Relaxed point defects in MnFeCo2 (P4/mmm)

Each is one defect in a periodic cell, named by the atoms that it adds and removes. Nearby atoms may have rearranged, and its site needn't be the most stable one. Unless it was free, the lattice is the bulk crystal's, which may come from another functional.

Li in place of one Mn atom (Co32Fe16LiMn15, net moment 141.2 μB), relaxed in r2SCAN:
64
Lattice="0 8.0458 -5.6765 8.0458 0 -5.6765 0 -8.0458 -5.6765" pbc="T T T"
Fe 6.042 -2.006 -14.195
Mn 4.026 0.002 -14.189
Fe 6.042 2.01 -14.195
Co 6.037 -4.02 -12.771
Co 4.027 -2.01 -12.771
Co 2.018 0.002 -12.77
Co 6.038 0.002 -12.771
Co 4.027 2.015 -12.771
Co 6.037 4.024 -12.771
Fe 6.048 -6.041 -11.351
Mn 4.027 -4.021 -11.352
Fe 2.006 -2 -11.352
Fe 6.038 -2.01 -11.352
Li 0.004 0.002 -11.351
Mn 4.023 0.002 -11.352
Fe 2.006 2.004 -11.352
Fe 6.038 2.014 -11.352
Mn 4.027 4.025 -11.352
Fe 6.048 6.046 -11.351
Co 6.036 -8.043 -9.934
Co 4.026 -6.031 -9.932
Co 2.016 -4.021 -9.932
Co 6.037 -4.02 -9.932
Co 0.004 -2.012 -9.933
Co 4.027 -2.01 -9.933
Co 2.018 0.002 -9.934
Co 6.038 0.002 -9.932
Co 4.027 2.015 -9.933
Co 2.016 4.026 -9.932
Co 6.037 4.024 -9.932
Co 4.026 6.036 -9.932
Fe 2.012 -6.035 -8.508
Mn 0.004 -4.021 -8.513
Mn 4.027 -4.021 -8.513
Fe 2.012 -2.006 -8.518
Fe 6.041 -2.006 -8.508
Mn 0.004 0.002 -8.518
Mn 4.026 0.002 -8.514
Fe 2.012 2.01 -8.518
Fe 6.041 2.01 -8.508
Mn 0.004 4.025 -8.514
Mn 4.027 4.025 -8.513
Fe 2.012 6.04 -8.508
Co 0.004 -6.029 -7.093
Co 2.016 -4.02 -7.094
Co 0.004 -2.009 -7.094
Co 4.026 -2.01 -7.094
Co 2.015 0.002 -7.094
Co 6.037 0.002 -7.093
Co 0.004 2.013 -7.094
Co 4.026 2.014 -7.094
Co 2.016 4.024 -7.094
Co 0.004 6.034 -7.093
Mn 0.004 -4.025 -5.675
Fe 2.016 -2.01 -5.675
Mn 0.004 0.002 -5.675
Mn 4.031 0.002 -5.675
Fe 2.016 2.014 -5.675
Mn 0.004 4.03 -5.675
Co 0.004 -6.03 -4.257
Co 0.004 -2.009 -4.256
Co 2.015 0.002 -4.256
Co 0.004 2.013 -4.256
Mn 0.004 0.002 -2.833

Li in place of one Fe atom (Co32Fe15LiMn16, net moment 140.6 μB), relaxed in r2SCAN:
64
Lattice="0 8.0458 -5.6765 8.0458 0 -5.6765 0 -8.0458 -5.6765" pbc="T T T"
Co 8.024 2.011 -15.591
Co 6.035 -4.021 -12.771
Co 4.025 -2.011 -12.771
Co 8.043 -2.012 -12.771
Co 6.034 -0.002 -12.771
Fe 6.039 -6.034 -11.353
Fe 2.011 -2.006 -11.353
Fe 6.034 -2.011 -11.353
Mn 4.011 0.012 -11.353
Fe 6.029 2.011 -11.353
Co 6.035 -4.021 -9.935
Co 4.025 -2.011 -9.935
Co 8.043 -2.012 -9.935
Co 2.011 -0.022 -9.914
Co 6.034 -0.002 -9.935
Co 4.045 2.011 -9.914
Co 2.011 4.045 -9.914
Co 6.034 4.025 -9.935
Co 8.043 6.035 -9.935
Fe 2.011 -6.034 -8.487
Fe 6.034 -6.034 -8.515
Mn 4.022 -4.024 -8.515
Fe 2.011 -2.011 -8.515
Fe 6.034 -2.011 -8.515
Mn 0.001 0.001 -8.515
Mn 4.022 0.001 -8.515
Fe 2.011 2.011 -8.543
Fe 6.034 2.011 -8.515
Mn 0.001 4.022 -8.515
Mn 4.022 4.022 -8.515
Fe 6.034 6.034 -8.515
Co 4.045 -6.034 -7.115
Co 2.011 -4.001 -7.115
Co 6.034 -4.021 -7.094
Co 4.025 -2.012 -7.094
Co 8.043 -2.011 -7.094
Co 2.011 0.001 -7.092
Co 6.035 -0.002 -7.094
Co 0.001 2.011 -7.092
Co 4.022 2.011 -7.092
Co 8.024 2.011 -7.115
Co 2.011 4.022 -7.092
Mn 0.012 -8.034 -5.677
Li 2.011 -6.034 -5.677
Mn 0.012 -4.035 -5.677
Mn 4.011 -4.035 -5.677
Fe 2.011 -2.017 -5.677
Fe 6.034 -2.011 -5.677
Mn 0 0 -5.677
Mn 4.023 0 -5.677
Fe 2.011 2.011 -5.677
Mn 0 4.023 -5.677
Mn 4.023 4.023 -5.677
Co 4.025 -2.012 -4.259
Co 2.011 0.001 -4.261
Co 6.035 -0.002 -4.259
Co 0.001 2.011 -4.261
Co 4.022 2.011 -4.261
Co 2.011 4.022 -4.261
Fe 2.011 -2.011 -2.838
Mn 0.001 0.001 -2.838
Mn 4.022 0.001 -2.838
Mn 0.001 4.022 -2.838
Co 2.011 -0.022 -1.439

Li in place of one Co atom (Co31Fe16LiMn16, net moment 142.5 μB), relaxed in r2SCAN:
64
Lattice="0 8.0458 -5.6765 8.0458 0 -5.6765 0 -8.0458 -5.6765" pbc="T T T"
Co 6.034 0 -12.772
Fe 6.034 -2.011 -11.353
Mn 4.025 0 -11.353
Fe 2.018 2.011 -11.353
Fe 6.034 2.011 -11.352
Co 6.028 -4.028 -9.934
Co 0 -2.007 -9.934
Co 4.023 -2.011 -9.934
Co 2.017 0.005 -9.934
Co 6.035 -0.001 -9.934
Co 4.028 2.011 -9.934
Co 2.017 4.018 -9.934
Co 6.035 4.024 -9.934
Fe 6.028 -6.034 -8.515
Mn 4.021 -4.023 -8.514
Fe 2.012 -2.011 -8.515
Fe 6.034 -2.011 -8.515
Mn 0 0 -8.51
Mn 4.025 0 -8.514
Fe 2.018 2.011 -8.515
Fe 6.034 2.011 -8.516
Mn 0 4.022 -8.51
Mn 4.025 4.023 -8.514
Fe 6.034 6.034 -8.515
Co 4.023 -6.034 -7.096
Co 2.012 -4.023 -7.096
Co 6.034 -4.023 -7.095
Co 0 -2.011 -7.096
Co 4.023 -2.011 -7.096
Co 2.012 0 -7.095
Co 6.034 0 -7.096
Co 0 2.011 -7.094
Co 4.023 2.011 -7.096
Co 2.012 4.023 -7.095
Co 6.034 4.023 -7.096
Co 4.023 6.034 -7.096
Mn 0 -4.023 -5.681
Mn 4.025 -4.023 -5.677
Fe 2.012 -2.011 -5.677
Fe 6.034 -2.011 -5.677
Mn 0 0 -5.676
Mn 4.021 0 -5.677
Fe 2.012 2.011 -5.675
Fe 6.028 2.011 -5.676
Mn 0 4.023 -5.676
Mn 4.021 4.023 -5.677
Fe 2.012 6.034 -5.677
Li 0 -6.034 -4.257
Co 0 -2.016 -4.257
Co 4.023 -2.011 -4.257
Co 2.011 -0.001 -4.257
Co 6.028 0.005 -4.257
Co 0 2.011 -4.257
Co 4.017 2.011 -4.257
Co 2.011 4.024 -4.257
Fe 2.012 -2.011 -2.838
Mn 0 0 -2.839
Mn 4.021 0 -2.838
Fe 2.012 2.011 -2.839
Mn 0 4.023 -2.839
Co 0 -2.011 -1.419
Co 2.012 0 -1.419
Co 0 2.011 -1.421
Mn 0 0 -0.005
